Relaxed structures: Im-3m Na(111) on R-3m RbTmO2(0001)

2 cells of Na(111) on 6 of RbTmO2(0001), with [10-1] along [1-100]; the film is strained by −0.4% and −0.4% in the plane and +0.5% along its normal. The learned potential PET-MAD placed the film on the substrate, for up to three pairs of terminations. DFT then relaxed up to 6 Å on each side of the interface, with the rest of the substrate held and the rest of the film rigid, and the same atoms of each slab alone.

The interface (Na20O36Rb18Tm18), relaxed in r2SCAN+rVV10:
92
Lattice="-5.1049 -2.9473 0 5.1049 -8.842 0 0 0 48" pbc="T T F"
Rb 1.575 -8.917 7.353
Rb -0.126 -5.97 7.353
Rb -1.828 -3.022 7.353
O 3.34 -9.858 9.201
O 1.638 -6.911 9.201
O -0.064 -3.964 9.201
O 0.04 -9.797 9.306
O -1.662 -6.85 9.306
O -3.363 -3.903 9.306
Tm 3.408 -7.854 10.313
Tm 1.707 -4.907 10.313
Tm 0.005 -1.96 10.313
Tm 1.688 -10.812 10.461
Tm -0.013 -7.865 10.461
Tm -1.715 -4.917 10.461
O 5.067 -8.861 11.552
O 1.724 -8.825 11.604
O 0.022 -5.878 11.604
O 3.365 -5.914 11.552
O 1.664 -2.966 11.552
O -1.68 -2.93 11.604
Rb 0 -9.824 13.656
Rb -1.702 -6.877 13.656
Rb 1.702 -6.877 13.656
Rb -3.403 -3.93 13.656
Rb 0 -3.93 13.656
Rb -1.702 -0.982 13.656
O 0 -7.86 15.763
O 3.403 -7.859 15.763
O -1.702 -4.912 15.763
O 1.702 -4.912 15.763
O -3.403 -1.965 15.763
O 0 -1.965 15.763
Tm 1.702 -8.842 16.887
Tm 0 -5.895 16.887
Tm 3.403 -5.895 16.887
Tm -1.702 -2.947 16.887
Tm 1.702 -2.947 16.887
Tm 0 0 16.887
O 0 -9.824 18.01
O -1.702 -6.877 18.01
O 1.702 -6.877 18.01
O -3.403 -3.93 18.01
O 0 -3.93 18.01
O -1.702 -0.982 18.01
Rb 0 -7.86 20.117
Rb 3.403 -7.859 20.117
Rb -1.702 -4.912 20.117
Rb 1.702 -4.912 20.117
Rb -3.403 -1.965 20.117
Rb 0 -1.965 20.117
O 1.675 -8.857 22.189
O -1.671 -8.825 22.241
O -3.372 -5.878 22.24
O -0.026 -5.912 22.19
O -1.728 -2.963 22.188
O -5.074 -2.929 22.24
Tm 1.711 -6.872 23.281
Tm 0.009 -3.926 23.281
Tm -1.692 -0.978 23.278
Tm -0.015 -9.834 23.414
Tm -1.717 -6.887 23.416
Tm -3.418 -3.94 23.413
O 3.357 -7.888 24.394
O 1.655 -4.94 24.392
O -0.047 -1.992 24.388
O 0.059 -7.827 24.493
O -1.643 -4.878 24.491
O -3.344 -1.931 24.491
Rb 1.812 -8.781 26.313
Rb 0.108 -5.839 26.32
Rb -1.594 -2.879 26.307
Na -0.812 -10.177 29.928
Na -0.965 -4.082 30.246
Na -2.573 -7.186 31.085
Na 2.477 -9.996 31.34
Na 0.765 -7.069 32.151
Na -4.286 -4.201 32.187
Na -0.913 -10.063 33.48
Na -0.917 -4.158 33.619
Na -2.613 -7.124 34.712
Na 2.475 -10.047 34.828
Na 0.783 -7.116 35.877
Na -4.322 -4.169 35.877
Na -0.919 -10.064 37.13
Na -0.919 -4.169 37.13
Na 2.486 -10.063 38.426
Na -2.619 -7.115 38.426
Na 0.788 -7.111 39.417
Na -4.317 -4.164 39.417
Na -0.908 -10.058 40.618
Na -0.908 -4.164 40.618

The strained slab of Im-3m Na(111) alone (Na20), relaxed in r2SCAN+rVV10:
20
Lattice="-5.1049 -2.9473 0 5.1049 -8.842 0 0 0 24" pbc="T T F"
Na -0.995 -9.912 6.701
Na -0.78 -4.341 6.707
Na 2.512 -10.097 7.841
Na -2.618 -7.098 8.167
Na 0.818 -7.17 8.899
Na -4.322 -4.152 8.853
Na -0.912 -10.069 10.215
Na -0.923 -4.183 10.215
Na 2.486 -10.079 11.456
Na -2.622 -7.132 11.592
Na 0.776 -7.131 12.558
Na -4.328 -4.184 12.558
Na -0.925 -10.079 13.812
Na -0.925 -4.184 13.812
Na 2.479 -10.078 15.107
Na -2.625 -7.13 15.107
Na 0.782 -7.126 16.098
Na -4.323 -4.179 16.098
Na -0.914 -10.073 17.299
Na -0.914 -4.179 17.299
